Relaxed structures: Fm-3m BaF2(111) on P-3m1 BaMg2As2(0001)

7 cells of BaF2(111) on 7 of BaMg2As2(0001), with [1-32] along [5-4-10]; the film is strained by +2.7% and +2.7% in the plane and −2.1% along its normal. The learned potential PET-MAD placed the film on the substrate, for up to three pairs of terminations. DFT then relaxed up to 6 Å on each side of the interface, with the rest of the substrate held and the rest of the film rigid, and the same atoms of each slab alone.

The interface (42 As, 63 Ba, 84 F and 42 Mg atoms), relaxed in r2SCAN+rVV10:
231
Lattice="-2.234 11.6083 0 -8.9361 -7.7389 0 0 0 56" pbc="T T F"
Mg -8.941 -2.578 6.893
Mg -4.473 -2.578 6.893
Mg -6.707 1.292 6.893
Mg -2.239 1.292 6.893
Mg -8.941 5.161 6.893
Mg -4.473 5.161 6.893
Mg -2.239 9.03 6.893
As -8.939 -5.159 7.469
As -6.705 -1.289 7.469
As -2.237 -1.289 7.469
As -8.939 2.58 7.469
As -4.471 2.58 7.469
As -6.705 6.449 7.469
As -2.237 6.449 7.469
Ba -8.934 -7.734 9.667
Ba -6.7 -3.865 9.667
Ba -8.934 0.005 9.667
Ba -4.466 0.005 9.667
Ba -6.7 3.874 9.667
Ba -2.232 3.874 9.667
Ba -4.466 7.744 9.667
As -8.936 -2.58 11.773
As -4.468 -2.58 11.773
As -6.702 1.29 11.773
As -2.234 1.29 11.773
As -8.936 5.159 11.773
As -4.468 5.159 11.773
As -2.234 9.029 11.773
Mg -8.936 -5.159 12.571
Mg -6.702 -1.29 12.571
Mg -2.234 -1.29 12.571
Mg -8.936 2.58 12.571
Mg -4.468 2.58 12.571
Mg -6.702 6.449 12.571
Mg -2.234 6.449 12.571
Mg -8.936 -2.58 14.468
Mg -4.468 -2.58 14.468
Mg -6.702 1.29 14.468
Mg -2.234 1.29 14.468
Mg -8.936 5.159 14.468
Mg -4.468 5.159 14.468
Mg -2.234 9.029 14.468
As -8.936 -5.159 15.267
As -6.702 -1.29 15.267
As -2.234 -1.29 15.267
As -8.936 2.58 15.267
As -4.468 2.58 15.267
As -6.702 6.449 15.267
As -2.234 6.449 15.267
Ba -6.702 -3.869 17.384
Ba -8.936 0 17.384
Ba -4.468 0 17.384
Ba 0 0 17.384
Ba -6.702 3.869 17.384
Ba -2.234 3.869 17.384
Ba -4.468 7.739 17.384
As -8.936 -2.58 19.501
As -4.468 -2.58 19.501
As -6.702 1.29 19.501
As -2.234 1.29 19.501
As -8.936 5.159 19.501
As -4.468 5.159 19.501
As -2.234 9.029 19.501
Mg -8.936 -5.159 20.3
Mg -6.702 -1.29 20.3
Mg -2.234 -1.29 20.3
Mg -8.936 2.58 20.3
Mg -4.468 2.58 20.3
Mg -6.702 6.449 20.3
Mg -2.234 6.449 20.3
Mg -8.936 -2.58 22.197
Mg -4.468 -2.58 22.197
Mg -6.702 1.29 22.197
Mg -2.234 1.29 22.197
Mg -8.936 5.159 22.197
Mg -4.468 5.159 22.197
Mg -2.234 9.029 22.197
As -8.936 -5.159 22.995
As -6.702 -1.29 22.995
As -2.234 -1.29 22.995
As -8.936 2.58 22.995
As -4.468 2.58 22.995
As -6.702 6.449 22.995
As -2.234 6.449 22.995
Ba -2.27 3.866 25.047
Ba -6.702 -3.884 25.087
Ba -8.953 -0.01 25.113
Ba -0.003 0 25.052
Ba -6.61 3.905 25.135
Ba -4.546 -0.026 25.216
Ba -4.467 7.771 25.155
As -9.105 -2.575 27.085
As -2.199 1.197 27.079
As -4.529 -2.685 27.292
As -8.882 5.193 27.288
As -4.372 5.184 27.273
As -2.237 9.197 27.338
Mg -8.983 -5.163 27.732
Mg -8.855 2.652 27.707
Mg -2.408 -1.265 27.988
As -6.626 1.237 28.003
Mg -6.592 6.343 28.004
Mg -2.227 6.654 27.965
Mg -6.905 -1.704 28.081
Mg -4.043 2.667 28.096
F -9.031 -5.102 29.608
F -7.178 -2.498 29.88
F -2.864 -1.203 29.906
F -3.267 2.981 29.892
F -2.13 7.078 29.906
F -6.43 6.116 29.975
Ba -6.63 -5.036 30.836
Ba -1.144 4.896 30.824
Ba -4.577 7.916 30.793
Ba -1.702 0.894 30.867
Ba -5.75 -0.671 31.048
Ba -9.338 1.528 30.968
Ba -5.607 3.593 30.961
F -8.258 4.041 31.537
F -4.861 -3.158 31.716
F -8.572 -0.81 31.702
F -3.788 5.469 31.695
F -2.865 9.965 31.652
F -4.091 1.16 31.77
F -6.921 1.528 31.93
F -9.065 -4.971 32.008
F -4.604 7.946 33.415
F -6.499 -5.287 33.477
F -1.755 0.734 33.515
F -9.492 1.799 33.547
F -5.326 3.596 33.538
F -1.174 5.14 33.484
F -5.881 -0.936 33.604
Ba -7.882 3.841 34.302
Ba -4.932 -3.317 34.378
Ba -8.453 -0.555 34.353
Ba -4.354 1.165 34.374
Ba -3.677 5.551 34.355
Ba -3.064 9.974 34.353
Ba -9.105 -4.963 34.473
F -7.518 -2.936 35.215
F -3.369 -1.277 35.215
F -6.88 1.486 35.215
F -2.731 3.145 35.215
F -10.39 4.25 35.215
F -6.241 5.909 35.215
F -2.093 7.567 35.215
F -9.115 -4.961 37.017
F -4.966 -3.303 37.017
F -8.476 -0.539 37.017
F -4.327 1.119 37.017
F -7.838 3.883 37.017
F -3.689 5.542 37.017
F -3.051 9.964 37.017
Ba -7.519 -2.935 37.855
Ba -3.37 -1.276 37.855
Ba -6.88 1.488 37.855
Ba -2.731 3.146 37.855
Ba -10.391 4.252 37.855
Ba -6.242 5.91 37.855
Ba -2.093 7.568 37.855
F -6.561 -5.331 38.693
F -5.922 -0.909 38.693
F -1.773 0.749 38.693
F -9.433 1.855 38.693
F -5.284 3.513 38.693
F -1.135 5.172 38.693
F -4.646 7.936 38.693
F -7.519 -2.934 40.495
F -3.37 -1.276 40.495
F -6.881 1.488 40.495
F -2.732 3.146 40.495
F -10.391 4.252 40.495
F -6.242 5.91 40.495
F -2.093 7.568 40.495
Ba -6.561 -5.33 41.333
Ba -5.923 -0.908 41.333
Ba -1.774 0.751 41.333
Ba -9.434 1.856 41.333
Ba -5.285 3.514 41.333
Ba -1.136 5.173 41.333
Ba -4.646 7.937 41.333
F -9.114 -4.963 42.17
F -4.965 -3.304 42.17
F -8.476 -0.54 42.17
F -4.327 1.118 42.17
F -7.837 3.882 42.17
F -3.688 5.54 42.17
F -3.05 9.962 42.17
F -6.561 -5.33 43.973
F -5.923 -0.908 43.973
F -1.774 0.751 43.973
F -9.434 1.856 43.973
F -5.285 3.515 43.973
F -1.136 5.173 43.973
F -4.647 7.937 43.973
Ba -9.117 -4.967 44.825
Ba -4.968 -3.309 44.825
Ba -8.479 -0.545 44.825
Ba -4.33 1.113 44.825
Ba -7.84 3.877 44.825
Ba -3.692 5.535 44.825
Ba -3.053 9.958 44.825
F -7.519 -2.935 45.682
F -3.37 -1.276 45.682
F -6.881 1.488 45.682
F -2.732 3.146 45.682
F -10.391 4.251 45.682
F -6.242 5.91 45.682
F -2.094 7.568 45.682
F -9.11 -4.963 47.446
F -4.961 -3.305 47.446
F -8.472 -0.541 47.446
F -4.323 1.117 47.446
F -7.834 3.881 47.446
F -3.685 5.539 47.446
F -3.046 9.961 47.446
Ba -7.514 -2.941 48.295
Ba -3.365 -1.283 48.295
Ba -6.876 1.481 48.295
Ba -2.727 3.139 48.295
Ba -10.386 4.245 48.295
Ba -6.237 5.903 48.295
Ba -2.088 7.562 48.295
F -6.556 -5.331 49.04
F -5.918 -0.909 49.04
F -1.769 0.749 49.04
F -9.429 1.855 49.04
F -5.28 3.513 49.04
F -1.131 5.171 49.04
F -4.641 7.935 49.04

The strained slab of Fm-3m BaF2(111) alone (42 Ba and 84 F atoms), relaxed in r2SCAN+rVV10:
126
Lattice="-2.234 11.6083 0 -8.9361 -7.7389 0 0 0 32" pbc="T T F"
F -7.537 -2.939 6.556
F -3.388 -1.279 6.555
F -6.899 1.483 6.556
F -2.747 3.142 6.553
F -10.408 4.247 6.557
F -6.26 5.909 6.555
F -2.111 7.564 6.559
Ba -6.583 -5.334 7.3
Ba -5.945 -0.911 7.301
Ba -1.795 0.747 7.3
Ba -9.455 1.851 7.301
Ba -5.305 3.513 7.301
Ba -1.157 5.167 7.3
Ba -4.669 7.935 7.299
F -9.131 -4.964 8.15
F -4.983 -3.305 8.148
F -8.493 -0.544 8.148
F -4.345 1.115 8.148
F -7.855 3.881 8.149
F -3.71 5.53 8.147
F -3.067 9.96 8.149
F -6.581 -5.33 9.912
F -5.941 -0.906 9.912
F -1.792 0.752 9.912
F -9.451 1.857 9.911
F -5.303 3.515 9.914
F -1.155 5.174 9.911
F -4.665 7.936 9.911
Ba -9.133 -4.962 10.771
Ba -4.985 -3.304 10.77
Ba -8.496 -0.54 10.77
Ba -4.348 1.119 10.77
Ba -7.857 3.883 10.77
Ba -3.708 5.54 10.77
Ba -3.071 9.963 10.77
F -7.536 -2.934 11.621
F -3.388 -1.276 11.621
F -6.898 1.488 11.621
F -2.749 3.146 11.621
F -10.409 4.252 11.621
F -6.26 5.91 11.621
F -2.111 7.569 11.621
F -9.133 -4.96 13.423
F -4.984 -3.301 13.423
F -8.495 -0.537 13.423
F -4.346 1.121 13.423
F -7.856 3.885 13.423
F -3.708 5.543 13.423
F -3.069 9.965 13.423
Ba -7.537 -2.933 14.261
Ba -3.388 -1.275 14.261
Ba -6.899 1.489 14.261
Ba -2.75 3.148 14.261
Ba -10.409 4.253 14.261
Ba -6.261 5.912 14.261
Ba -2.112 7.57 14.261
F -6.579 -5.33 15.099
F -5.941 -0.907 15.099
F -1.792 0.751 15.099
F -9.451 1.857 15.099
F -5.302 3.515 15.099
F -1.153 5.173 15.099
F -4.664 7.937 15.099
F -7.537 -2.933 16.901
F -3.388 -1.274 16.901
F -6.899 1.489 16.901
F -2.75 3.148 16.901
F -10.41 4.253 16.901
F -6.261 5.912 16.901
F -2.112 7.57 16.901
Ba -6.58 -5.328 17.739
Ba -5.941 -0.906 17.739
Ba -1.792 0.752 17.739
Ba -9.452 1.858 17.739
Ba -5.303 3.516 17.739
Ba -1.154 5.174 17.739
Ba -4.665 7.938 17.739
F -9.132 -4.961 18.576
F -4.983 -3.303 18.576
F -8.494 -0.539 18.576
F -4.345 1.12 18.576
F -7.856 3.883 18.576
F -3.707 5.542 18.576
F -3.068 9.964 18.576
F -6.58 -5.328 20.379
F -5.942 -0.906 20.379
F -1.793 0.752 20.379
F -9.452 1.858 20.379
F -5.303 3.516 20.379
F -1.154 5.175 20.379
F -4.665 7.939 20.379
Ba -9.136 -4.966 21.231
Ba -4.987 -3.307 21.231
Ba -8.497 -0.543 21.231
Ba -4.348 1.115 21.231
Ba -7.859 3.879 21.231
Ba -3.71 5.537 21.231
Ba -3.072 9.959 21.231
F -7.537 -2.933 22.088
F -3.389 -1.275 22.088
F -6.899 1.489 22.088
F -2.75 3.148 22.088
F -10.41 4.253 22.088
F -6.261 5.911 22.088
F -2.112 7.57 22.088
F -9.129 -4.962 23.852
F -4.98 -3.304 23.852
F -8.49 -0.54 23.852
F -4.341 1.119 23.852
F -7.852 3.883 23.852
F -3.703 5.541 23.852
F -3.065 9.963 23.852
Ba -7.532 -2.94 24.701
Ba -3.384 -1.281 24.701
Ba -6.894 1.482 24.701
Ba -2.745 3.141 24.701
Ba -10.405 4.246 24.701
Ba -6.256 5.905 24.701
Ba -2.107 7.563 24.701
F -6.575 -5.33 25.447
F -5.936 -0.908 25.447
F -1.788 0.751 25.447
F -9.447 1.856 25.447
F -5.298 3.515 25.447
F -1.149 5.173 25.447
F -4.66 7.937 25.447
